Relaxed structures from a DFT study of these cases:
- Ir vacancy in Ir (Fm-3m)
- interstitial Ir in Ir (Fm-3m)

They can include metastable forms and reference structures, such as a clean host or a free molecule. Learned potentials proposed many of the starting structures, and made any amorphous part.

A periodic cell (Ir109), relaxed in r2SCAN:
109
Lattice="-11.5349 0 0 0 0 -11.5349 0 -11.5349 0" pbc="T T T"
Ir -9.612 -9.604 -11.528
Ir -3.845 -7.69 -11.531
Ir -9.613 -5.777 -11.528
Ir -7.602 -9.898 -9.614
Ir -0.088 -9.898 -9.614
Ir -3.845 -9.607 -9.614
Ir -10.706 -7.69 -9.614
Ir -8.519 -7.691 -9.614
Ir -5.754 -7.69 -9.614
Ir -1.936 -7.69 -9.614
Ir -3.845 -5.774 -9.614
Ir -7.602 -5.483 -9.614
Ir -0.088 -5.482 -9.614
Ir -9.612 -3.804 -9.614
Ir -5.692 -3.804 -9.614
Ir -1.997 -3.805 -9.614
Ir -7.672 -1.923 -9.614
Ir -3.845 -1.923 -9.614
Ir -0.018 -1.923 -9.614
Ir -9.612 -0.043 -9.614
Ir -5.692 -0.041 -9.614
Ir -1.998 -0.042 -9.614
Ir -9.612 -9.604 -7.7
Ir -5.763 -9.623 -7.681
Ir -1.928 -9.624 -7.681
Ir -3.845 -7.69 -7.698
Ir -9.613 -5.777 -7.7
Ir -5.762 -5.757 -7.681
Ir -1.927 -5.757 -7.681
Ir -7.682 -3.813 -7.668
Ir -3.845 -3.832 -7.678
Ir -0.008 -3.812 -7.668
Ir -9.612 -1.923 -7.68
Ir -5.758 -1.923 -7.681
Ir -1.931 -1.923 -7.681
Ir -7.681 -0.034 -7.668
Ir -3.845 -0.014 -7.678
Ir -0.008 -0.033 -7.668
Ir -7.602 -7.69 -7.407
Ir -0.088 -7.691 -7.407
Ir -3.845 -9.627 -5.755
Ir -3.845 -5.754 -5.755
Ir -9.612 -3.835 -5.759
Ir -5.769 -3.836 -5.76
Ir -1.921 -3.836 -5.759
Ir -11.532 -1.923 -5.769
Ir -7.692 -1.923 -5.769
Ir -3.845 -1.923 -5.756
Ir -9.612 -0.011 -5.759
Ir -5.769 -0.01 -5.76
Ir -1.921 -0.01 -5.759
Ir -7.681 -9.636 -5.736
Ir -0.008 -9.636 -5.736
Ir -9.612 -7.69 -5.727
Ir -5.692 -7.691 -5.728
Ir -1.998 -7.69 -5.728
Ir -7.681 -5.744 -5.736
Ir -0.008 -5.745 -5.736
Ir -9.612 -9.625 -3.847
Ir -5.758 -9.624 -3.847
Ir -1.931 -9.624 -3.847
Ir -7.672 -7.69 -3.847
Ir -3.845 -7.69 -3.847
Ir -0.018 -7.69 -3.847
Ir -9.612 -5.756 -3.847
Ir -5.758 -5.757 -3.847
Ir -1.931 -5.757 -3.847
Ir -11.532 -3.845 -3.847
Ir -7.692 -3.845 -3.847
Ir -3.845 -3.833 -3.847
Ir -9.612 -1.923 -3.847
Ir -5.78 -1.923 -3.847
Ir -1.909 -1.923 -3.847
Ir -11.532 -0.001 -3.847
Ir -7.692 -0.001 -3.847
Ir -3.845 -0.013 -3.847
Ir -7.681 -9.636 -1.957
Ir -0.008 -9.636 -1.957
Ir -9.612 -7.69 -1.966
Ir -5.692 -7.691 -1.965
Ir -1.997 -7.69 -1.965
Ir -7.681 -5.745 -1.957
Ir -0.008 -5.745 -1.957
Ir -3.845 -9.627 -1.938
Ir -3.845 -5.754 -1.938
Ir -9.612 -3.835 -1.934
Ir -5.769 -3.836 -1.934
Ir -1.921 -3.836 -1.934
Ir -11.532 -1.923 -1.925
Ir -7.692 -1.923 -1.925
Ir -3.845 -1.923 -1.937
Ir -9.612 -0.011 -1.934
Ir -5.769 -0.01 -1.934
Ir -1.921 -0.01 -1.934
Ir -7.602 -7.69 -0.286
Ir -0.088 -7.691 -0.287
Ir -5.762 -9.624 -0.013
Ir -1.928 -9.624 -0.013
Ir -5.762 -5.757 -0.013
Ir -1.927 -5.757 -0.012
Ir -7.682 -3.812 -0.025
Ir -3.845 -3.832 -0.016
Ir -0.008 -3.812 -0.025
Ir -9.612 -1.923 -0.014
Ir -5.758 -1.923 -0.013
Ir -1.931 -1.923 -0.012
Ir -7.681 -0.034 -0.025
Ir -3.845 -0.014 -0.016
Ir -0.008 -0.034 -0.025
